Relaxed structures: P42/m PdS(001) on Fd-3m Ge(100)

2 cells of PdS(001) on 5 of Ge(100), with [110] along [01-3]; the film is strained by −1.9% and −1.9% in the plane and +2.1% along its normal. The learned potential PET-MAD placed the film on the substrate, for up to three pairs of terminations. DFT then relaxed up to 6 Å on each side of the interface, with the rest of the substrate held and the rest of the film rigid, and the same atoms of each slab alone.

The strained slab of P42/m PdS(001) alone (56 Pd and 56 S atoms), relaxed in r2SCAN+rVV10:
112
Lattice="4.0008 8.0016 0 -8.0016 4.0008 0 0 0 35.84" pbc="T T F"
Pd -1.08 6.375 6.941
S -2.136 4.342 7.217
Pd -3.695 6.2 7.231
Pd 2.33 8.322 7.157
S -0.037 1.879 7.521
S -5.356 4.651 7.584
S -2.294 8.107 7.615
Pd -1.666 10.363 7.635
Pd 0.264 4.187 7.657
S 0.957 6.493 7.745
S -5.471 7.71 7.944
S 0.563 9.691 7.887
S -3.916 10.884 7.93
Pd -2.671 3.336 9.325
Pd -0.039 0.621 9.513
Pd -5.343 5.989 9.533
Pd -2.157 6.772 9.521
Pd 0.707 7.995 9.549
Pd -4.697 9.307 9.474
S -1.976 4.906 10.896
S -3.412 1.848 10.975
S -5.465 7.784 11.036
S -3.934 10.858 11.028
Pd 0.275 4.354 11.152
Pd -1.675 10.333 11.184
S -0.245 2.098 11.311
S -5.138 4.563 11.341
S 0.86 6.581 11.341
S -2.232 8.098 11.356
Pd -1.988 1.842 12.857
Pd -3.388 4.842 12.855
Pd -6.686 5.341 12.854
Pd 2.614 6.842 12.855
Pd -0.685 7.341 12.854
Pd -3.988 7.843 12.857
S -0.239 2.091 14.395
S -5.134 4.592 14.398
S 0.867 6.592 14.398
S -2.239 8.092 14.395
Pd 0.314 4.341 14.544
Pd -1.686 10.342 14.544
S -3.437 1.791 14.693
S -1.936 4.899 14.69
S -5.437 7.792 14.693
S -3.936 10.9 14.69
Pd -0.188 0.643 16.231
Pd -2.691 3.349 16.234
Pd -5.188 6.043 16.233
Pd -2.189 6.644 16.231
Pd 0.813 8.043 16.233
Pd -4.692 9.35 16.234
S -3.438 1.79 17.774
S -1.938 4.9 17.776
S -5.438 7.791 17.774
S -3.938 10.901 17.776
Pd 0.311 4.34 17.921
Pd -1.689 10.341 17.921
S -0.242 2.091 18.068
S -5.134 4.589 18.067
S 0.867 6.589 18.067
S -2.242 8.092 18.068
Pd -1.988 1.842 19.612
Pd -3.388 4.842 19.61
Pd -6.686 5.341 19.609
Pd 2.614 6.842 19.61
Pd -0.685 7.341 19.609
Pd -3.988 7.843 19.612
S -0.239 2.091 21.15
S -2.239 8.092 21.15
S -5.134 4.592 21.153
S 0.867 6.592 21.153
Pd 0.314 4.341 21.299
Pd -1.686 10.342 21.299
S -3.437 1.791 21.448
S -1.936 4.899 21.445
S -5.437 7.792 21.448
S -3.936 10.9 21.445
Pd -0.188 0.643 22.986
Pd -2.691 3.349 22.989
Pd -5.188 6.043 22.988
Pd -2.189 6.644 22.986
Pd 0.813 8.043 22.988
Pd -4.692 9.35 22.989
S -3.438 1.798 24.535
S -1.919 4.883 24.505
S -5.435 7.811 24.503
S -3.939 10.886 24.509
Pd 0.317 4.354 24.67
Pd -1.699 10.312 24.691
S -0.192 2.089 24.811
S -5.151 4.568 24.805
S 0.78 6.621 24.865
S -2.24 8.062 24.912
Pd -1.948 1.975 26.34
Pd -3.362 4.695 26.312
Pd 2.615 6.748 26.308
Pd -4.085 7.899 26.337
Pd -6.657 5.329 26.378
Pd -0.703 7.364 26.518
S -0.181 2.107 27.944
S -5.092 4.595 27.931
S 0.921 6.608 27.982
S -3.847 10.969 28.085
Pd 0.277 4.367 28.163
S -5.453 7.778 28.237
Pd -1.46 10.315 28.232
S -3.18 2.091 28.35
S -2.025 4.603 28.263
Pd -3.532 6.317 28.578
S -1.734 7.946 28.578
Pd 2.35 8.384 28.663
Pd -3.752 8.978 29.012
